Relaxed structures from a DFT study of S at the coincidence interface of Ir(111) with two sheets of graphene

They can include metastable forms and reference structures, such as a clean host or a free molecule. Learned potentials proposed many of the starting structures, and made any amorphous part.

A periodic cell (C64Ir78S), relaxed in r2SCAN+rVV10 with the first 45 atoms held:
143
Lattice="9.4881 2.3477 0 -6.7772 7.0431 0 0 0 21.2201" pbc="T T T"
C 3.05 2.923 15.639
C 5.421 3.511 15.639
C 4.066 3.901 15.63
C 3.727 5.27 15.639
C 1.017 0.967 15.684
C 3.389 1.554 15.655
C 5.76 2.142 15.655
C 0.678 2.336 15.676
C -0.678 2.728 15.681
C 8.132 2.728 15.684
C 1.695 3.314 15.655
C -1.017 4.097 15.677
C 7.792 4.097 15.676
C -2.373 4.488 15.678
C 6.437 4.489 15.655
C 1.356 4.683 15.658
C 0 5.075 15.678
C 2.372 5.661 15.655
C -2.712 5.858 15.677
C 6.098 5.858 15.658
C -4.067 6.249 15.681
C 4.743 6.248 15.655
C -0.339 6.445 15.677
C -1.695 6.837 15.678
C 2.033 7.031 15.676
C 0.677 7.423 15.681
C -4.405 7.619 15.676
C 4.404 7.618 15.676
C 3.049 8.009 15.684
C -2.033 8.207 15.658
C 0.338 8.793 15.676
C 2.71 9.379 15.696
Ir -1.356 2.334 19.129
Ir 1.353 2.339 19.13
Ir 4.063 2.337 19.133
Ir 6.775 2.333 19.13
Ir -2.71 4.682 19.129
Ir 0 4.686 19.129
Ir 2.712 4.686 19.133
Ir 5.422 4.681 19.133
Ir -4.069 7.033 19.129
Ir -1.358 7.031 19.129
Ir 1.357 7.033 19.129
Ir 4.069 7.032 19.13
Ir 2.71 9.379 19.128
Ir -0.005 1.553 0.071
Ir 2.705 1.554 0.069
Ir 5.418 1.554 0.069
Ir -1.36 3.902 0.069
Ir 1.351 3.902 0.069
Ir 4.062 3.902 0.07
Ir 6.773 3.901 0.069
Ir -2.716 6.25 0.068
Ir -5.427 6.25 0.071
Ir -0.003 6.25 0.069
Ir 2.706 6.252 0.071
Ir 5.417 6.251 0.07
Ir 1.352 8.598 0.072
Ir 1.349 0.773 2.261
Ir -2.716 3.119 2.261
Ir -0.008 3.12 2.261
Ir 2.705 3.119 2.261
Ir 5.415 3.118 2.26
Ir 8.125 3.121 2.261
Ir -4.07 5.466 2.261
Ir -1.363 5.465 2.26
Ir 1.347 5.464 2.261
Ir 4.061 5.466 2.26
Ir -2.718 7.814 2.26
Ir -0.008 7.813 2.26
Ir 2.704 7.814 2.262
Ir -1.363 2.326 4.477
Ir 1.347 2.335 4.479
Ir 4.057 2.334 4.481
Ir 6.766 2.326 4.472
Ir -2.727 4.685 4.476
Ir -0.002 4.686 4.477
Ir 2.709 4.684 4.473
Ir 5.414 4.68 4.477
Ir -4.081 7.035 4.473
Ir -1.366 7.029 4.479
Ir 1.349 7.035 4.477
Ir 4.051 7.029 4.476
Ir 2.705 9.373 4.477
Ir -1.367 3.898 6.64
Ir 5.407 1.548 6.67
Ir -0.015 1.554 6.671
Ir 2.699 1.556 6.67
Ir 1.343 3.907 6.671
Ir 4.059 3.897 6.67
Ir 6.774 3.892 6.663
Ir -5.431 6.247 6.668
Ir -2.733 6.242 6.665
Ir -0.009 6.242 6.666
Ir 2.698 6.243 6.67
Ir 5.412 6.251 6.664
Ir 1.343 8.596 6.669
Ir 1.352 0.756 8.843
Ir -2.835 3.044 8.842
Ir 2.715 3.119 8.845
Ir 5.399 3.096 8.846
Ir 8.127 3.082 8.831
Ir -4.12 5.472 8.831
Ir 1.367 5.492 8.837
Ir 4.033 5.461 8.846
Ir -1.377 5.592 8.844
Ir -2.741 7.826 8.843
Ir -0.007 7.83 8.846
Ir 2.695 7.812 8.844
Ir 0.09 3.066 8.861
S -1.396 3.908 10.263
C 2.256 1.918 12.442
C 4.631 2.504 12.399
C 3.274 2.896 12.411
C 5.648 3.483 12.45
C 2.935 4.265 12.423
C -4.854 5.243 12.449
C 3.954 5.244 12.419
C -5.195 6.613 12.433
C 3.616 6.614 12.42
C -6.551 7.006 12.445
C 2.259 7.004 12.417
C -4.18 7.591 12.431
C -0.452 7.786 12.443
C -1.808 8.177 12.427
C 1.921 8.375 12.425
C 0.565 8.766 12.431
C -0.113 1.33 12.535
C 0.904 2.309 12.543
C 7.003 3.092 12.482
C 1.581 4.656 12.508
C 5.31 4.853 12.489
C 1.243 6.027 12.484
C -0.113 6.417 12.535
C -2.823 7.198 12.458
C -1.47 1.72 12.6
C -3.166 3.479 12.629
C 0.568 3.679 12.634
C -3.501 4.851 12.56
C -2.483 5.832 12.581
C -1.81 3.084 12.739
C -1.126 5.444 12.673
C -0.784 4.071 12.769

A periodic cell (C64Ir78S), relaxed in r2SCAN+rVV10 with the first 45 atoms held:
143
Lattice="9.4881 2.3477 0 -6.7772 7.0431 0 0 0 21.2201" pbc="T T T"
C 3.05 2.923 15.639
C 5.421 3.511 15.639
C 4.066 3.901 15.63
C 3.727 5.27 15.639
C 1.017 0.967 15.684
C 3.389 1.554 15.655
C 5.76 2.142 15.655
C 0.678 2.336 15.676
C -0.678 2.728 15.681
C 8.132 2.728 15.684
C 1.695 3.314 15.655
C -1.017 4.097 15.677
C 7.792 4.097 15.676
C -2.373 4.488 15.678
C 6.437 4.489 15.655
C 1.356 4.683 15.658
C 0 5.075 15.678
C 2.372 5.661 15.655
C -2.712 5.858 15.677
C 6.098 5.858 15.658
C -4.067 6.249 15.681
C 4.743 6.248 15.655
C -0.339 6.445 15.677
C -1.695 6.837 15.678
C 2.033 7.031 15.676
C 0.677 7.423 15.681
C -4.405 7.619 15.676
C 4.404 7.618 15.676
C 3.049 8.009 15.684
C -2.033 8.207 15.658
C 0.338 8.793 15.676
C 2.71 9.379 15.696
Ir -1.356 2.334 19.129
Ir 1.353 2.339 19.13
Ir 4.063 2.337 19.133
Ir 6.775 2.333 19.13
Ir -2.71 4.682 19.129
Ir 0 4.686 19.129
Ir 2.712 4.686 19.133
Ir 5.422 4.681 19.133
Ir -4.069 7.033 19.129
Ir -1.358 7.031 19.129
Ir 1.357 7.033 19.129
Ir 4.069 7.032 19.13
Ir 2.71 9.379 19.128
Ir 0.001 1.554 0.067
Ir 2.71 1.553 0.068
Ir 5.423 1.553 0.067
Ir -1.353 3.901 0.069
Ir 1.356 3.902 0.068
Ir 4.068 3.901 0.069
Ir 6.779 3.901 0.073
Ir -5.422 6.25 0.073
Ir 5.423 6.249 0.069
Ir -2.711 6.25 0.069
Ir 0.002 6.25 0.071
Ir 2.713 6.251 0.067
Ir 1.357 8.597 0.068
Ir 1.361 0.772 2.261
Ir -2.708 3.121 2.262
Ir 0.003 3.119 2.258
Ir 2.714 3.118 2.261
Ir 5.422 3.119 2.26
Ir 8.14 3.121 2.259
Ir -4.061 5.465 2.262
Ir -1.354 5.465 2.261
Ir 1.359 5.463 2.259
Ir 4.071 5.466 2.258
Ir -2.708 7.813 2.258
Ir -0.001 7.815 2.258
Ir 2.715 7.809 2.259
Ir -1.351 2.333 4.48
Ir 1.361 2.333 4.48
Ir 4.07 2.333 4.48
Ir 6.779 2.313 4.455
Ir 9.478 2.347 4.456
Ir -2.706 4.681 4.481
Ir 0.011 4.681 4.479
Ir 2.717 4.681 4.479
Ir 5.425 4.676 4.48
Ir -4.065 7.033 4.481
Ir -1.35 7.028 4.48
Ir 1.38 7.035 4.455
Ir 4.072 7.03 4.48
Ir 6.786 3.882 6.644
Ir 0.019 6.255 6.643
Ir 2.714 1.547 6.677
Ir 5.428 1.547 6.673
Ir 0.006 1.551 6.673
Ir -1.348 3.902 6.661
Ir 1.362 3.903 6.676
Ir 4.077 3.896 6.676
Ir -5.426 6.248 6.651
Ir -2.708 6.242 6.664
Ir 2.721 6.245 6.673
Ir 5.433 6.244 6.663
Ir 1.363 8.592 6.662
Ir 1.355 0.759 8.837
Ir 0.055 3.094 8.841
Ir 2.718 3.115 8.85
Ir 5.438 3.112 8.838
Ir 8.141 3.112 8.829
Ir 4.032 5.434 8.845
Ir 1.361 5.475 8.838
Ir 0.013 7.814 8.831
Ir 2.714 7.813 8.832
Ir -2.707 7.859 8.842
Ir -2.696 3.026 8.853
Ir -4.136 5.493 8.867
Ir -1.273 5.518 8.854
S -2.683 4.67 10.323
C 7.062 1.8 12.433
C 1.978 1.995 12.423
C 4.352 2.583 12.413
C 2.995 2.974 12.401
C 2.656 4.345 12.409
C 1.3 4.735 12.446
C 1.979 7.083 12.442
C 1.641 8.452 12.44
C 2.317 0.627 12.492
C 4.69 1.213 12.468
C -0.394 1.41 12.47
C 0.622 2.388 12.456
C 9.434 2.388 12.453
C 6.723 3.17 12.465
C 5.368 3.562 12.456
C 0.282 3.758 12.502
C 7.739 4.149 12.527
C 5.029 4.931 12.538
C 3.673 5.323 12.47
C 0.962 6.105 12.46
C -0.394 6.495 12.534
C -5.477 6.692 12.509
C 3.335 6.692 12.494
C -0.732 7.865 12.471
C -3.104 7.279 12.558
C 4.35 7.67 12.589
C -2.087 3.165 12.667
C -1.068 4.147 12.653
C -3.791 4.933 12.738
C -1.406 5.523 12.681
C -2.767 5.917 12.723
C 6.039 5.904 12.705

A periodic cell (C64Ir77S), relaxed in r2SCAN+rVV10 with the first 45 atoms held:
142
Lattice="9.4881 2.3477 0 -6.7772 7.0431 0 0 0 21.2201" pbc="T T T"
C 3.05 2.923 15.639
C 5.421 3.511 15.639
C 4.066 3.901 15.63
C 3.727 5.27 15.639
C 1.017 0.967 15.684
C 3.389 1.554 15.655
C 5.76 2.142 15.655
C 0.678 2.336 15.676
C -0.678 2.728 15.681
C 8.132 2.728 15.684
C 1.695 3.314 15.655
C -1.017 4.097 15.677
C 7.792 4.097 15.676
C -2.373 4.488 15.678
C 6.437 4.489 15.655
C 1.356 4.683 15.658
C 0 5.075 15.678
C 2.372 5.661 15.655
C -2.712 5.858 15.677
C 6.098 5.858 15.658
C -4.067 6.249 15.681
C 4.743 6.248 15.655
C -0.339 6.445 15.677
C -1.695 6.837 15.678
C 2.033 7.031 15.676
C 0.677 7.423 15.681
C -4.405 7.619 15.676
C 4.404 7.618 15.676
C 3.049 8.009 15.684
C -2.033 8.207 15.658
C 0.338 8.793 15.676
C 2.71 9.379 15.696
Ir -1.356 2.334 19.129
Ir 1.353 2.339 19.13
Ir 4.063 2.337 19.133
Ir 6.775 2.333 19.13
Ir -2.71 4.682 19.129
Ir 0 4.686 19.129
Ir 2.712 4.686 19.133
Ir 5.422 4.681 19.133
Ir -4.069 7.033 19.129
Ir -1.358 7.031 19.129
Ir 1.357 7.033 19.129
Ir 4.069 7.032 19.13
Ir 2.71 9.379 19.128
Ir 0 1.557 0.076
Ir 2.711 1.559 0.085
Ir 5.42 1.556 0.08
Ir -1.356 3.902 0.075
Ir 1.356 3.905 0.075
Ir 4.068 3.901 0.084
Ir 6.776 3.902 0.078
Ir -5.423 6.253 0.074
Ir -2.713 6.252 0.073
Ir -0.001 6.252 0.076
Ir 2.711 6.252 0.075
Ir 5.421 6.25 0.076
Ir 1.354 8.6 0.077
Ir 1.355 0.774 2.273
Ir -2.71 3.123 2.273
Ir 0 3.121 2.273
Ir 2.711 3.131 2.283
Ir 5.43 3.118 2.286
Ir 8.137 3.121 2.274
Ir -4.067 5.47 2.271
Ir -1.354 5.469 2.272
Ir 1.356 5.472 2.272
Ir 4.067 5.473 2.271
Ir -2.718 7.812 2.278
Ir 0.001 7.815 2.273
Ir 2.713 7.818 2.278
Ir -1.355 2.339 4.5
Ir 1.353 2.338 4.501
Ir 4.072 2.344 4.501
Ir 6.775 2.343 4.492
Ir -2.709 4.687 4.496
Ir 0.002 4.689 4.498
Ir 2.71 4.683 4.489
Ir 5.421 4.693 4.506
Ir -4.052 7.04 4.491
Ir -1.343 7.037 4.487
Ir 1.36 7.038 4.503
Ir 4.064 7.032 4.498
Ir 2.71 9.38 4.497
Ir -0.004 1.527 6.7
Ir 2.709 1.55 6.69
Ir 5.424 1.558 6.675
Ir -1.357 3.908 6.693
Ir 1.357 3.901 6.682
Ir 4.059 3.904 6.689
Ir 6.776 3.902 6.685
Ir -5.429 6.241 6.664
Ir -2.708 6.254 6.686
Ir 0.023 6.267 6.71
Ir 2.706 6.279 6.726
Ir 5.396 6.265 6.7
Ir 1.377 8.588 6.729
Ir 8.089 3.166 8.847
Ir 1.341 5.441 8.842
Ir 4.06 5.412 8.85
Ir -0.044 7.819 8.846
Ir 1.335 0.817 8.87
Ir -2.709 3.106 8.863
Ir 0.011 3.135 8.864
Ir 2.701 3.127 8.867
Ir 5.421 3.124 8.862
Ir -4.023 5.414 8.877
Ir -1.35 5.491 8.875
Ir -2.679 7.824 8.852
S 3.493 8.254 9.781
C 4.419 2.494 12.347
C 5.436 3.473 12.347
C -0.325 1.32 12.438
C 2.046 1.906 12.399
C 0.691 2.298 12.399
C 3.063 2.885 12.351
C -2.019 3.081 12.366
C 6.792 3.081 12.377
C 0.352 3.668 12.356
C -1.003 4.059 12.359
C 7.807 4.059 12.39
C 2.724 4.256 12.356
C 1.369 4.647 12.356
C -3.714 4.842 12.442
C 5.097 4.842 12.371
C 3.741 5.234 12.387
C -1.342 5.429 12.352
C -2.698 5.82 12.399
C 6.113 5.821 12.388
C 1.032 6.017 12.371
C -0.325 6.408 12.357
C 2.048 6.995 12.445
C -3.037 7.19 12.398
C -0.663 7.777 12.358
C -2.02 8.168 12.355
C 0.354 8.755 12.394
C -5.406 6.605 12.533
C 3.403 6.603 12.467
C -4.392 7.582 12.457
C 4.421 7.58 12.518
C 1.708 8.364 12.465
C 2.724 9.344 12.509

A periodic cell (C64Ir78S), relaxed in r2SCAN+rVV10 with the first 45 atoms held:
143
Lattice="9.4881 2.3477 0 -6.7772 7.0431 0 0 0 21.2201" pbc="T T T"
C 3.05 2.923 15.639
C 5.421 3.511 15.639
C 4.066 3.901 15.63
C 3.727 5.27 15.639
C 1.017 0.967 15.684
C 3.389 1.554 15.655
C 5.76 2.142 15.655
C 0.678 2.336 15.676
C -0.678 2.728 15.681
C 8.132 2.728 15.684
C 1.695 3.314 15.655
C -1.017 4.097 15.677
C 7.792 4.097 15.676
C -2.373 4.488 15.678
C 6.437 4.489 15.655
C 1.356 4.683 15.658
C 0 5.075 15.678
C 2.372 5.661 15.655
C -2.712 5.858 15.677
C 6.098 5.858 15.658
C -4.067 6.249 15.681
C 4.743 6.248 15.655
C -0.339 6.445 15.677
C -1.695 6.837 15.678
C 2.033 7.031 15.676
C 0.677 7.423 15.681
C -4.405 7.619 15.676
C 4.404 7.618 15.676
C 3.049 8.009 15.684
C -2.033 8.207 15.658
C 0.338 8.793 15.676
C 2.71 9.379 15.696
Ir -1.356 2.334 19.129
Ir 1.353 2.339 19.13
Ir 4.063 2.337 19.133
Ir 6.775 2.333 19.13
Ir -2.71 4.682 19.129
Ir 0 4.686 19.129
Ir 2.712 4.686 19.133
Ir 5.422 4.681 19.133
Ir -4.069 7.033 19.129
Ir -1.358 7.031 19.129
Ir 1.357 7.033 19.129
Ir 4.069 7.032 19.13
Ir 2.71 9.379 19.128
Ir -0.001 1.555 0.07
Ir 2.709 1.555 0.073
Ir 5.421 1.555 0.068
Ir -1.356 3.902 0.068
Ir 1.354 3.902 0.068
Ir 4.065 3.903 0.069
Ir 6.777 3.902 0.074
Ir -5.422 6.251 0.07
Ir -2.712 6.25 0.067
Ir 0 6.251 0.067
Ir 2.71 6.252 0.073
Ir 5.421 6.251 0.068
Ir 1.354 8.598 0.07
Ir 1.353 0.771 2.264
Ir -2.709 3.122 2.261
Ir -0.001 3.119 2.259
Ir 2.706 3.12 2.259
Ir 5.423 3.115 2.259
Ir 8.135 3.119 2.264
Ir -4.067 5.469 2.26
Ir -1.356 5.467 2.262
Ir 1.352 5.469 2.261
Ir 4.069 5.471 2.259
Ir -2.711 7.812 2.261
Ir 0.001 7.815 2.259
Ir 2.71 7.818 2.264
Ir -1.359 2.34 4.482
Ir 1.356 2.335 4.482
Ir 4.085 2.342 4.458
Ir 6.777 2.336 4.482
Ir -2.711 4.683 4.481
Ir -0.001 4.683 4.481
Ir 2.707 4.664 4.458
Ir 5.407 4.697 4.458
Ir -4.061 7.032 4.482
Ir -1.355 7.03 4.481
Ir 1.353 7.026 4.482
Ir 4.065 7.031 4.483
Ir 2.711 9.379 4.484
Ir -0.004 1.55 6.665
Ir 2.72 1.561 6.651
Ir 5.425 1.554 6.674
Ir -1.36 3.898 6.677
Ir 1.355 3.897 6.675
Ir 4.066 3.9 6.661
Ir 6.766 3.905 6.652
Ir 0.004 6.246 6.677
Ir 2.713 6.236 6.652
Ir -5.421 6.253 6.666
Ir -2.711 6.253 6.677
Ir 5.419 6.25 6.675
Ir 1.359 8.594 6.664
Ir -2.721 3.115 8.84
Ir 2.717 3.122 8.835
Ir 5.414 3.122 8.835
Ir -0.004 3.17 8.843
Ir -4.019 5.445 8.843
Ir 1.362 5.46 8.84
Ir 4.066 5.459 8.835
Ir -2.71 7.824 8.84
Ir -0.043 7.785 8.844
Ir 1.433 0.827 8.863
Ir 8.044 3.156 8.862
Ir -1.357 5.466 8.851
Ir 2.719 7.719 8.863
S 2.71 9.379 10.315
C 4.747 1.184 12.42
C 4.408 2.553 12.405
C 3.05 2.943 12.415
C -3.387 3.532 12.42
C 5.427 3.531 12.416
C -1.014 4.118 12.436
C 2.713 4.315 12.405
C 1.358 4.706 12.42
C 5.086 4.902 12.405
C 3.729 5.296 12.416
C -1.353 5.488 12.403
C -2.709 5.88 12.437
C -0.336 6.467 12.439
C 2.035 1.966 12.528
C -2.03 3.139 12.459
C 6.78 3.141 12.53
C 0.341 3.725 12.455
C -3.727 4.903 12.457
C 1.02 6.077 12.462
C 3.391 6.663 12.531
C -3.049 7.249 12.46
C -0.673 7.837 12.458
C 2.375 0.596 12.58
C -1.691 1.772 12.579
C 7.119 1.77 12.577
C 0.679 2.358 12.573
C -5.08 5.294 12.577
C 2.034 7.053 12.583
C -0.338 1.387 12.713
C -5.412 6.661 12.716
C 1.692 8.418 12.718
C 0.002 0.011 12.817

A periodic cell (C64Ir78S), relaxed in r2SCAN+rVV10 with the first 45 atoms held:
143
Lattice="9.4881 2.3477 0 -6.7772 7.0431 0 0 0 21.2201" pbc="T T T"
C 3.05 2.923 15.639
C 5.421 3.511 15.639
C 4.066 3.901 15.63
C 3.727 5.27 15.639
C 1.017 0.967 15.684
C 3.389 1.554 15.655
C 5.76 2.142 15.655
C 0.678 2.336 15.676
C -0.678 2.728 15.681
C 8.132 2.728 15.684
C 1.695 3.314 15.655
C -1.017 4.097 15.677
C 7.792 4.097 15.676
C -2.373 4.488 15.678
C 6.437 4.489 15.655
C 1.356 4.683 15.658
C 0 5.075 15.678
C 2.372 5.661 15.655
C -2.712 5.858 15.677
C 6.098 5.858 15.658
C -4.067 6.249 15.681
C 4.743 6.248 15.655
C -0.339 6.445 15.677
C -1.695 6.837 15.678
C 2.033 7.031 15.676
C 0.677 7.423 15.681
C -4.405 7.619 15.676
C 4.404 7.618 15.676
C 3.049 8.009 15.684
C -2.033 8.207 15.658
C 0.338 8.793 15.676
C 2.71 9.379 15.696
Ir -1.356 2.334 19.129
Ir 1.353 2.339 19.13
Ir 4.063 2.337 19.133
Ir 6.775 2.333 19.13
Ir -2.71 4.682 19.129
Ir 0 4.686 19.129
Ir 2.712 4.686 19.133
Ir 5.422 4.681 19.133
Ir -4.069 7.033 19.129
Ir -1.358 7.031 19.129
Ir 1.357 7.033 19.129
Ir 4.069 7.032 19.13
Ir 2.71 9.379 19.128
Ir 0.002 1.554 0.07
Ir 2.711 1.555 0.069
Ir 5.423 1.554 0.068
Ir -1.354 3.903 0.069
Ir 1.356 3.903 0.073
Ir 4.068 3.903 0.068
Ir 6.779 3.901 0.07
Ir -2.711 6.25 0.067
Ir -5.422 6.251 0.068
Ir 0.001 6.251 0.067
Ir 2.712 6.252 0.068
Ir 5.423 6.251 0.072
Ir 1.357 8.598 0.073
Ir 1.358 0.773 2.26
Ir -2.705 3.119 2.263
Ir 0.001 3.119 2.263
Ir 2.714 3.116 2.26
Ir 5.426 3.119 2.259
Ir 8.136 3.122 2.263
Ir -4.061 5.47 2.261
Ir -1.353 5.467 2.258
Ir 1.354 5.469 2.258
Ir 4.071 5.463 2.259
Ir -2.708 7.815 2.262
Ir 0.001 7.816 2.261
Ir 2.718 7.818 2.259
Ir -1.35 2.335 4.482
Ir 1.366 2.336 4.48
Ir 4.072 2.335 4.48
Ir 6.78 2.331 4.482
Ir -2.709 4.688 4.481
Ir 0.005 4.683 4.481
Ir 2.735 4.691 4.457
Ir 5.428 4.684 4.48
Ir -4.061 7.031 4.481
Ir -1.351 7.031 4.48
Ir 1.356 7.012 4.457
Ir 4.056 7.045 4.457
Ir 2.715 9.379 4.482
Ir 1.375 3.911 6.643
Ir 0.007 1.557 6.663
Ir 2.717 1.558 6.676
Ir 5.432 1.552 6.677
Ir -1.353 3.898 6.663
Ir 4.077 3.901 6.672
Ir 6.788 3.899 6.665
Ir -2.709 6.245 6.677
Ir 0.005 6.246 6.675
Ir 2.719 6.249 6.662
Ir -5.417 6.25 6.674
Ir 5.418 6.251 6.651
Ir 1.364 8.584 6.652
Ir 1.41 0.748 8.842
Ir 2.72 3.13 8.838
Ir 5.387 3.09 8.843
Ir -4.07 5.459 8.839
Ir -1.354 5.516 8.842
Ir 1.368 5.47 8.833
Ir 4.068 5.469 8.835
Ir 0.014 7.811 8.839
Ir 2.718 7.809 8.832
Ir 8.147 3.03 8.863
Ir -2.787 3.15 8.865
Ir 0.09 3.175 8.85
Ir -2.705 7.813 8.85
S -1.324 2.346 10.318
C 4.706 1.198 12.411
C 4.368 2.568 12.42
C 3.009 2.958 12.42
C 2.671 4.327 12.418
C 3.69 5.306 12.418
C 0.978 6.088 12.431
C -0.377 6.479 12.438
C 3.35 6.676 12.424
C 1.995 7.068 12.431
C -3.089 7.263 12.412
C 4.366 7.654 12.442
C -0.715 7.85 12.431
C 2.332 0.611 12.455
C 7.078 1.785 12.52
C 1.992 1.98 12.485
C 5.384 3.546 12.51
C 1.314 4.716 12.461
C -3.766 4.915 12.485
C 5.045 4.915 12.505
C -1.394 5.5 12.497
C -2.75 5.893 12.463
C -5.462 6.677 12.479
C 1.656 8.436 12.512
C 0.641 2.369 12.626
C 9.45 2.371 12.576
C 6.737 3.152 12.626
C 0.3 3.741 12.594
C -1.057 4.135 12.644
C 6.06 5.894 12.59
C -0.374 1.387 12.72
C -2.079 3.159 12.744
C 7.749 4.126 12.787

A slab (C64Ir78S), relaxed in r2SCAN+rVV10 with the first 45 atoms held:
143
Lattice="9.4881 2.3477 0 -6.7772 7.0431 0 0 0 30.78" pbc="T T F"
C 3.389 1.554 9.831
C 5.76 2.142 9.831
C 3.05 2.923 9.815
C 1.695 3.314 9.831
C 5.421 3.511 9.815
C 4.066 3.901 9.806
C 6.437 4.489 9.831
C 1.356 4.683 9.834
C 3.727 5.27 9.815
C 2.372 5.661 9.831
C 6.098 5.858 9.834
C 4.743 6.248 9.831
C -2.033 8.207 9.834
C 1.017 0.967 9.86
C 0.678 2.336 9.852
C -0.678 2.728 9.856
C 8.132 2.728 9.86
C -1.017 4.097 9.853
C 7.792 4.097 9.852
C -2.373 4.488 9.854
C 0 5.075 9.854
C -2.712 5.858 9.853
C -4.067 6.249 9.856
C -0.339 6.445 9.853
C -1.695 6.837 9.854
C 2.033 7.031 9.852
C 0.677 7.423 9.856
C -4.405 7.619 9.852
C 4.404 7.618 9.852
C 3.049 8.009 9.86
C 0.338 8.793 9.852
C 2.71 9.379 9.871
Ir -1.356 2.334 13.305
Ir 1.353 2.339 13.306
Ir 4.063 2.337 13.309
Ir 6.775 2.333 13.306
Ir -2.71 4.682 13.305
Ir 0 4.686 13.305
Ir 2.712 4.686 13.309
Ir 5.422 4.681 13.309
Ir -4.069 7.033 13.305
Ir -1.358 7.031 13.305
Ir 1.357 7.033 13.305
Ir 4.069 7.032 13.306
Ir 2.71 9.379 13.304
C -0.415 1.32 6.484
C 1.957 1.907 6.48
C 0.602 2.298 6.482
C 4.329 2.494 6.476
C 2.974 2.885 6.477
C -2.109 3.08 6.481
C 6.701 3.08 6.479
C 5.346 3.472 6.476
C 0.263 3.667 6.482
C -1.092 4.058 6.483
C 7.718 4.059 6.482
C 2.635 4.254 6.476
C 1.28 4.646 6.48
C -3.803 4.841 6.481
C 5.007 4.841 6.476
C 3.652 5.232 6.476
C -1.431 5.428 6.483
C -2.787 5.819 6.483
C 6.024 5.819 6.479
C 0.941 6.015 6.481
C -0.415 6.406 6.483
C -5.498 6.602 6.484
C 3.313 6.602 6.48
C 1.957 6.993 6.482
C -3.126 7.189 6.481
C -4.481 7.58 6.482
C 4.329 7.58 6.482
C -0.754 7.776 6.481
C -2.109 8.167 6.479
C 1.618 8.363 6.483
C 0.263 8.754 6.482
C 2.635 9.341 6.485
Ir 0 1.555 15.475
Ir 2.711 1.555 15.475
Ir 5.423 1.554 15.477
Ir -1.354 3.903 15.477
Ir 1.355 3.902 15.477
Ir 4.067 3.902 15.477
Ir 6.778 3.901 15.475
Ir -2.71 6.249 15.478
Ir -5.421 6.251 15.475
Ir 0 6.25 15.478
Ir 2.712 6.251 15.475
Ir 5.423 6.251 15.477
Ir 1.356 8.597 15.475
Ir 1.355 0.774 17.676
Ir -2.714 3.117 17.676
Ir 0 3.119 17.678
Ir 2.712 3.121 17.677
Ir 5.421 3.121 17.678
Ir 8.132 3.12 17.676
Ir -4.067 5.469 17.678
Ir -1.355 5.468 17.683
Ir 1.36 5.467 17.676
Ir 4.066 5.467 17.677
Ir -2.712 7.82 17.676
Ir 0.002 7.816 17.678
Ir 2.712 7.816 17.676
Ir -1.348 2.339 19.897
Ir 1.359 2.336 19.904
Ir 4.069 2.331 19.907
Ir 6.779 2.338 19.905
Ir -2.708 4.687 19.902
Ir -0.001 4.684 19.902
Ir 2.708 4.687 19.907
Ir 5.428 4.687 19.907
Ir -4.065 7.026 19.897
Ir -1.352 7.03 19.903
Ir 1.353 7.036 19.897
Ir 4.067 7.031 19.904
Ir 2.713 9.379 19.903
Ir 0.003 1.554 22.101
Ir 2.717 1.563 22.11
Ir 5.419 1.568 22.113
Ir -1.354 3.898 22.102
Ir 1.37 3.899 22.113
Ir 4.068 3.902 22.09
Ir 6.77 3.903 22.11
Ir -5.421 6.249 22.101
Ir 2.717 6.242 22.111
Ir 5.415 6.24 22.113
Ir -2.712 6.253 22.102
Ir 0.007 6.252 22.102
Ir 1.357 8.599 22.101
Ir 1.353 0.767 24.27
Ir -2.674 3.143 24.263
Ir -0.001 3.115 24.271
Ir 8.143 3.119 24.27
Ir -4.065 5.475 24.27
Ir -1.354 5.468 24.268
Ir 1.321 5.487 24.263
Ir -2.707 7.775 24.262
Ir 0.009 7.815 24.27
Ir 2.71 7.824 24.271
Ir 2.673 3.091 24.355
Ir 5.47 3.1 24.355
Ir 4.064 5.518 24.355
S 4.069 3.903 25.975
